Relaxed surfaces of La4TeO5 (I-4m2)

Miller indices refer to the conventional cell with roughly a = 4.1 Å, c = 23.7 Å. A slab's termination, or an adsorbate's site, needn't be the most stable one. Unless it was free, the lattice is the bulk crystal's, which may come from another functional.

A (001) slab (8 La, 10 O and 2 Te atoms), relaxed in r2SCAN:
20
Lattice="5.7653 0 0 0 5.7653 0 0 0 27.9886" pbc="T T F"
Te 0 0 8.129
La 2.883 0 9.932
La 0 2.883 9.938
O 1.518 1.518 11.017
O 4.247 4.248 11.017
O 4.319 1.44 11.328
O 1.446 4.326 11.328
La 0 0 12.388
La 2.883 2.883 12.454
O 1.378 1.441 13.994
O 4.388 4.324 13.994
La 2.883 0 15.534
La 0 2.883 15.6
O 4.319 1.443 16.661
O 1.446 4.322 16.661
O 1.518 1.365 16.971
O 4.247 4.4 16.971
La 0 0 18.051
La 2.883 2.883 18.057
Te 0 2.883 19.859

A (001) slab (4 La, 5 O and 1 Te atoms), relaxed in r2SCAN with the first 4 atoms held:
10
Lattice="4.0767 0 0 0 4.0767 0 0 0 25.8883" pbc="T T F"
O 0 2.038 11.03
O 2.038 0 11.293
La 0 0 12.407
O 0 2.038 13.994
Te 0 0 7.813
La 2.038 2.038 9.851
La 2.038 2.038 15.4
O 2.038 0 16.573
O 0 2.038 16.95
La 0 0 17.906

A (105) slab (16 La, 20 O and 4 Te atoms), relaxed in r2SCAN with the first 18 atoms held:
40
Lattice="4.0767 0 0 -2.0383 16.0112 0 0 0 27.1066" pbc="T T F"
O 2.038 7.048 11.594
La 0 0.943 11.841
La 0 13.739 11.83
Te 2.038 10.821 12.065
La 2.038 4.688 12.289
La 0 7.904 12.3
O 2.038 14.797 12.704
O 2.038 2.167 12.851
O 0 5.548 12.998
O 0 13.297 14.108
O 2.038 4.453 14.738
La 0 11.144 14.974
La 2.038 14.359 14.985
Te 2.038 8.226 15.209
La 2.038 2.093 15.433
La 0 5.309 15.444
O 2.038 12.202 15.848
O 0 15.583 15.995
O 2.038 2.399 7.729
La 0 3.405 8.454
O 2.038 9.57 8.46
La 2.038 0.264 8.731
Te 2.038 13.514 8.86
La 0 10.466 9.113
La 2.038 7.248 9.293
O 0 1.418 9.506
O 2.038 4.786 9.533
O 0 8.136 9.887
O 0 15.944 10.948
O 0 2.938 16.103
O 0 10.616 17.218
O 2.038 1.946 17.826
La 0 8.614 18.239
La 2.038 11.771 18.174
Te 2.038 5.561 18.39
La 0 15.511 18.43
La 0 2.701 18.517
O 0 13.198 18.549
O 2.038 9.498 18.94
O 0 0.408 19.102

A (101) slab (24 La, 30 O and 6 Te atoms), relaxed in r2SCAN with the first 22 atoms held:
60
Lattice="8.1534 0 0 -2.0383 12.5157 0 0 0 27.7068" pbc="T T F"
Te 2.038 11.852 11.842
Te 6.115 11.852 11.842
O 2.038 2.503 12.365
O 6.115 2.503 12.365
La 0 3.862 12.589
La 4.077 3.862 12.589
O 2.038 5.428 12.848
O 6.115 5.428 12.848
O 2.038 8.353 13.331
O 6.115 8.353 13.331
La 0 9.448 13.511
La 4.077 9.448 13.511
La 2.038 1.076 14.195
La 6.115 1.076 14.195
O 0 2.431 14.419
O 4.077 2.431 14.419
La 2.038 6.662 15.117
La 6.115 6.662 15.117
O 0 7.761 15.299
O 4.077 7.761 15.299
Te 2.038 11.188 15.865
Te 6.115 11.188 15.865
Te 6.115 12.297 8.032
O 2.04 3.464 8.53
O 6.114 3.473 8.539
La 0.003 4.432 8.718
La 4.075 4.427 8.772
O 2.04 8.893 9.209
O 6.111 8.666 9.258
La -0.071 9.809 9.489
La 4.146 9.817 9.494
La 1.984 1.687 10.156
La 6.17 1.688 10.155
O 4.077 2.768 10.365
O 0 2.864 10.422
O 0.019 5.823 10.446
O 4.061 5.777 10.525
La 6.117 7.138 11.198
La 2.036 7.174 11.186
O -0.004 8.606 11.388
O 4.08 8.601 11.385
O 2.05 1.834 16.456
O 6.104 1.844 16.46
La 4.071 3.14 16.64
La 0.007 3.048 16.682
O 6.126 4.782 16.903
O 2.023 4.743 16.96
O 2.037 7.67 17.322
O 6.116 7.784 17.397
La 0.055 8.812 17.511
La 4.021 8.81 17.512
La 2.119 0.441 18.216
La 6.037 0.443 18.212
O 0.002 1.482 18.494
O 4.076 1.684 18.46
La 6.118 6.032 18.828
La 2.035 6.023 18.878
O -0.002 6.928 19.117
O 4.077 6.916 19.106
Te 2.041 10.574 19.768

A (103) slab (24 La, 30 O and 6 Te atoms), relaxed in r2SCAN with the first 24 atoms held:
60
Lattice="8.1534 0 0 -2.0383 13.7797 0 0 0 26.5998" pbc="T T F"
O 0 2.208 11.188
O 4.077 2.208 11.188
Te 2.038 11.971 11.473
Te 6.115 11.971 11.473
O 2.038 8.189 11.875
O 6.115 8.189 11.875
La 0 9.184 12.368
La 4.077 9.184 12.368
O 2.038 1.067 12.898
O 6.115 1.067 12.898
La 2.038 6.051 13.091
La 6.115 6.051 13.091
La 0 2.302 13.509
La 4.077 2.302 13.509
O 0 7.049 13.585
O 4.077 7.049 13.585
O 2.038 3.724 14.213
O 6.115 3.724 14.213
La 0 12.948 14.232
La 4.077 12.948 14.232
O 0 0.399 14.841
O 4.077 0.399 14.841
Te 2.038 10.161 15.127
Te 6.115 10.161 15.127
Te -1.991 13.58 7.944
O 6.152 9.756 8.188
O 2.078 10.016 8.214
La -0.045 10.837 8.7
La 4.205 10.856 8.685
O 6.039 2.739 9.173
O 2.054 2.894 9.24
La -0.155 3.735 9.441
La 4.021 3.901 9.631
La 6.15 7.771 9.615
La 2.111 7.869 9.597
O 0.012 8.829 9.962
O 4.113 8.89 9.972
O 6.674 5.544 10.211
O 2.817 5.765 10.317
La 6.131 0.909 10.635
La 1.993 0.978 10.618
O 2.04 6.39 15.368
O 6.118 6.446 15.418
La 0.053 7.289 16.066
La 4.029 7.277 16.066
O 0.007 12.978 16.52
O 4.07 12.976 16.519
La 2.031 4.176 16.623
La 6.125 4.177 16.58
O 4.084 5.144 16.981
O -0.004 5.17 16.992
La -0.001 0.484 17.214
La 4.079 0.572 17.203
O 6.14 1.957 17.244
O 2.016 1.958 17.255
La 0.076 11.264 17.934
La 4.003 11.262 17.933
O 6.115 12.137 18.438
O 2.04 12.35 18.459
Te 2.043 8.485 18.616
